Relaxed structures: P63/mmc BaAgSb(10-10) on F-43m InAs(110)

3 cells of BaAgSb(10-10) on 5 of InAs(110), with [1-21-3] along [1-11]; the film is strained by +1.4% and −3.5% in the plane and +0.8% along its normal. The learned potential PET-MAD placed the film on the substrate, for up to three pairs of terminations. DFT then relaxed up to 6 Å on each side of the interface, with the rest of the substrate held and the rest of the film rigid, and the same atoms of each slab alone.

The interface (36 Ag, 55 As, 36 Ba, 55 In and 36 Sb atoms), relaxed in r2SCAN+rVV10:
218
Lattice="-8.6093 6.0877 0 -4.3047 -12.1754 0 0 0 64" pbc="T T F"
As -6.452 -10.453 7.289
As -10.756 -4.366 7.289
As -6.452 -4.366 7.289
As -2.147 -4.366 7.289
As -6.452 1.722 7.289
In -4.302 -11.742 8.021
In -8.607 -5.654 8.021
In -4.302 -5.654 8.021
In -8.607 0.433 8.021
In -4.302 0.433 8.021
In -6.447 -9.142 9.6
In -10.752 -3.054 9.6
In -6.447 -3.054 9.6
In -2.143 -3.054 9.6
In -6.447 3.034 9.6
As -8.6 -7.621 9.723
As -4.296 -7.621 9.723
As -8.6 -1.533 9.723
As -4.296 -1.533 9.723
As -8.6 4.554 9.723
As -6.453 -10.622 11.816
As -10.758 -4.535 11.816
As -6.453 -4.535 11.816
As -2.148 -4.535 11.816
As -6.453 1.553 11.816
In -4.301 -12.154 11.875
In -8.606 -6.067 11.875
In -4.301 -6.067 11.875
In -8.606 0.021 11.875
In -4.301 0.021 11.875
In -6.457 -9.132 13.992
As -8.609 -7.61 13.992
As -4.305 -7.61 13.992
In -10.762 -3.044 13.992
In -6.457 -3.044 13.992
In -2.152 -3.044 13.992
As -8.609 -1.522 13.992
As -4.305 -1.522 13.992
In -6.457 3.044 13.992
As -8.609 4.566 13.992
In -8.609 -6.088 16.144
In -4.305 -6.088 16.144
As -10.762 -4.566 16.144
As -6.457 -4.566 16.144
As -2.152 -4.566 16.144
In -8.609 0 16.144
In -4.305 0 16.144
In 0 0 16.144
As -6.457 1.522 16.144
As -2.152 1.522 16.144
In -6.457 -9.132 18.297
As -8.609 -7.61 18.297
As -4.305 -7.61 18.297
In -10.762 -3.044 18.297
In -6.457 -3.044 18.297
In -2.152 -3.044 18.297
As -8.609 -1.522 18.297
As -4.305 -1.522 18.297
In -6.457 3.044 18.297
As -8.609 4.566 18.297
In -8.609 -6.088 20.449
In -4.305 -6.088 20.449
As -10.762 -4.566 20.449
As -6.457 -4.566 20.449
As -2.152 -4.566 20.449
In -8.609 0 20.449
In -4.305 0 20.449
In 0 0 20.449
As -6.457 1.522 20.449
As -2.152 1.522 20.449
In -6.457 -9.132 22.601
As -8.609 -7.61 22.601
As -4.305 -7.61 22.601
In -10.762 -3.044 22.601
In -6.457 -3.044 22.601
In -2.152 -3.044 22.601
As -8.609 -1.522 22.601
As -4.305 -1.522 22.601
In -6.457 3.044 22.601
As -8.609 4.566 22.601
In -4.279 -12.091 24.678
As -2.153 -4.663 24.66
In -4.311 0.039 24.689
As -6.48 1.505 24.677
As -6.462 -10.599 24.808
In -4.343 -6.146 24.814
In -8.585 -6.04 24.759
As -10.746 -4.492 24.834
As -6.436 -4.517 24.823
In -8.606 -0.065 24.763
In -2.125 -3.05 26.688
As -4.332 -1.655 26.724
In -6.295 3.177 26.689
As -8.551 4.529 26.739
As -8.692 -1.579 26.937
In -6.412 -9.081 27.012
As -8.51 -7.479 26.987
As -4.275 -7.54 27.081
In -6.553 -3.128 27.117
In -10.815 -3.139 27.175
In -4.062 0.31 28.341
In -12.768 -5.816 28.554
In -8.688 0.465 28.567
As -6.317 1.482 28.632
In -4.353 -5.695 29.063
As -2.256 -4.052 29.061
As -6.301 -10.598 29.293
In -8.599 -6.068 29.275
As -10.763 -4.501 29.515
As -6.57 -4.306 29.472
Ag -5.929 -8.078 30.341
Ag -10.143 0.145 30.806
Ag -6.083 2.694 30.76
Sb -8.37 -8.046 31.592
Sb -3.807 -6.932 31.731
Sb -8.091 1.409 32.003
Ba -6.889 -5.349 32.854
Ba -2.736 -3.527 32.968
Ba -4.921 -9.773 33.102
Ba -4.886 0.599 33.145
Ba -7.142 4.652 33.183
Ba -9.148 -1.639 33.273
Ag -8.206 -8.333 34.411
Ag -3.862 -6.562 34.502
Sb -10.276 -4.587 34.505
Sb -5.918 -2.487 34.464
Sb -1.708 -0.525 34.454
Ag -8.138 1.511 34.694
Sb -5.989 -7.61 35.861
Ag -12.462 -5.566 35.936
Ag -8.071 -3.585 35.916
Ag -3.81 -1.516 35.942
Sb -10.349 0.54 35.922
Sb -5.929 2.581 35.891
Ba -9.213 -6.574 37.317
Ba -4.908 -4.545 37.317
Ba -11.364 -2.515 37.317
Ba -7.06 -0.486 37.317
Ba -2.755 1.543 37.317
Ba -9.213 3.572 37.317
Ag -5.985 -7.588 38.72
Sb -12.44 -5.559 38.724
Sb -8.135 -3.53 38.724
Sb -3.83 -1.5 38.724
Ag -10.29 0.529 38.72
Ag -5.985 2.558 38.72
Sb -8.136 -8.604 40.138
Sb -3.831 -6.575 40.138
Ag -10.288 -4.544 40.143
Ag -5.984 -2.515 40.143
Ag -1.679 -0.485 40.143
Sb -8.136 1.542 40.138
Ba -4.907 -9.618 41.544
Ba -7.061 -5.559 41.544
Ba -2.756 -3.53 41.544
Ba -9.212 -1.501 41.544
Ba -4.907 0.529 41.544
Ba -7.061 4.587 41.544
Ag -8.138 -8.603 42.947
Ag -3.833 -6.573 42.947
Ag -8.138 1.544 42.947
Sb -10.287 -4.544 42.951
Sb -5.983 -2.515 42.951
Sb -1.678 -0.486 42.951
Sb -5.984 -7.589 44.365
Ag -12.441 -5.559 44.37
Ag -8.136 -3.529 44.37
Ag -3.831 -1.5 44.37
Sb -10.288 0.528 44.365
Sb -5.984 2.557 44.365
Ba -9.213 -6.574 45.772
Ba -4.908 -4.545 45.772
Ba -11.364 -2.515 45.771
Ba -7.06 -0.486 45.771
Ba -2.755 1.543 45.771
Ba -9.213 3.572 45.772
Ag -5.985 -7.588 47.174
Sb -12.44 -5.559 47.178
Sb -8.135 -3.53 47.178
Sb -3.83 -1.5 47.178
Ag -10.29 0.529 47.174
Ag -5.985 2.558 47.174
Sb -8.136 -8.604 48.592
Sb -3.831 -6.575 48.592
Ag -10.288 -4.544 48.597
Ag -5.984 -2.515 48.597
Ag -1.679 -0.485 48.597
Sb -8.136 1.542 48.592
Ba -4.907 -9.618 49.998
Ba -7.061 -5.559 49.999
Ba -2.756 -3.53 49.999
Ba -9.212 -1.501 49.998
Ba -4.907 0.529 49.998
Ba -7.061 4.587 49.999
Ag -8.133 -8.603 51.379
Ag -3.828 -6.574 51.379
Sb -10.287 -4.545 51.413
Sb -5.983 -2.516 51.413
Sb -1.678 -0.486 51.413
Ag -8.133 1.543 51.379
Ag -12.443 -5.555 52.832
Ag -8.138 -3.526 52.832
Ag -3.833 -1.497 52.832
Sb -5.979 -7.592 52.874
Sb -10.284 0.525 52.874
Sb -5.979 2.554 52.874
Ba -9.234 -6.582 54.151
Ba -4.93 -4.553 54.151
Ba -11.34 -2.511 54.156
Ba -7.036 -0.481 54.156
Ba -2.731 1.548 54.156
Ba -9.234 3.564 54.151
Sb -12.432 -5.571 55.639
Sb -8.127 -3.541 55.639
Sb -3.822 -1.512 55.639
Ag -10.284 -4.55 56.757
Ag -5.98 -2.52 56.757
Ag -1.675 -0.491 56.757

The strained slab of P63/mmc BaAgSb(10-10) alone (36 Ag, 36 Ba and 36 Sb atoms), relaxed in r2SCAN+rVV10:
108
Lattice="-8.6093 6.0877 0 -4.3047 -12.1754 0 0 0 40.32" pbc="T T F"
Ag -5.957 -7.58 7.105
Ag -10.262 0.537 7.105
Ag -5.957 2.566 7.105
Sb -8.107 -8.598 8.2
Sb -3.803 -6.569 8.2
Sb -8.107 1.548 8.2
Ba -7.012 -5.548 9.65
Ba -2.708 -3.519 9.65
Ba -7.012 4.598 9.65
Ba -4.904 -9.613 9.651
Ba -9.209 -1.496 9.651
Ba -4.904 0.533 9.651
Ag -8.11 -8.593 10.986
Ag -3.805 -6.564 10.986
Sb -10.261 -4.537 10.954
Sb -5.957 -2.508 10.954
Sb -1.652 -0.479 10.954
Ag -8.11 1.553 10.986
Sb -5.958 -7.579 12.411
Ag -12.414 -5.551 12.425
Ag -8.109 -3.522 12.425
Ag -3.805 -1.492 12.425
Sb -10.262 0.538 12.411
Sb -5.958 2.567 12.411
Ba -9.187 -6.564 13.819
Ba -4.883 -4.535 13.819
Ba -11.339 -2.506 13.819
Ba -7.034 -0.476 13.819
Ba -2.729 1.553 13.819
Ba -9.187 3.582 13.819
Ag -5.96 -7.578 15.222
Sb -12.414 -5.549 15.226
Sb -8.11 -3.52 15.226
Sb -3.805 -1.491 15.226
Ag -10.264 0.539 15.222
Ag -5.96 2.568 15.222
Sb -8.11 -8.594 16.64
Sb -3.806 -6.565 16.64
Ag -10.263 -4.534 16.644
Ag -5.958 -2.505 16.644
Ag -1.653 -0.476 16.644
Sb -8.11 1.552 16.64
Ba -4.882 -9.608 18.046
Ba -7.035 -5.55 18.046
Ba -2.73 -3.52 18.046
Ba -9.186 -1.491 18.046
Ba -4.882 0.538 18.046
Ba -7.035 4.597 18.046
Ag -8.112 -8.593 19.449
Ag -3.807 -6.564 19.449
Ag -8.112 1.553 19.449
Sb -10.262 -4.535 19.453
Sb -5.957 -2.505 19.453
Sb -1.653 -0.476 19.453
Sb -5.958 -7.58 20.867
Ag -12.415 -5.549 20.872
Ag -8.11 -3.52 20.872
Ag -3.806 -1.491 20.872
Sb -10.263 0.537 20.867
Sb -5.958 2.566 20.867
Ba -9.187 -6.564 22.273
Ba -4.883 -4.535 22.273
Ba -11.339 -2.506 22.273
Ba -7.034 -0.476 22.273
Ba -2.729 1.553 22.273
Ba -9.187 3.582 22.273
Ag -5.96 -7.578 23.676
Sb -12.414 -5.549 23.68
Sb -8.11 -3.52 23.68
Sb -3.805 -1.491 23.68
Ag -10.264 0.539 23.676
Ag -5.96 2.568 23.676
Sb -8.11 -8.594 25.094
Sb -3.806 -6.565 25.094
Ag -10.263 -4.534 25.099
Ag -5.958 -2.505 25.099
Ag -1.653 -0.476 25.099
Sb -8.11 1.552 25.094
Ba -4.882 -9.608 26.5
Ba -7.035 -5.55 26.5
Ba -2.73 -3.52 26.5
Ba -9.186 -1.491 26.5
Ba -4.882 0.538 26.5
Ba -7.035 4.597 26.5
Ag -8.107 -8.594 27.881
Ag -3.803 -6.564 27.881
Sb -10.262 -4.535 27.915
Sb -5.957 -2.506 27.915
Sb -1.652 -0.477 27.915
Ag -8.107 1.553 27.881
Ag -12.417 -5.546 29.334
Ag -8.112 -3.517 29.334
Ag -3.808 -1.487 29.334
Sb -5.954 -7.582 29.375
Sb -10.258 0.535 29.375
Sb -5.954 2.564 29.375
Ba -9.209 -6.573 30.653
Ba -4.904 -4.543 30.653
Ba -11.315 -2.501 30.658
Ba -7.01 -0.472 30.658
Ba -2.706 1.557 30.658
Ba -9.209 3.574 30.653
Sb -12.406 -5.561 32.141
Sb -8.101 -3.532 32.141
Sb -3.797 -1.502 32.141
Ag -10.259 -4.54 33.258
Ag -5.954 -2.511 33.258
Ag -1.649 -0.482 33.258
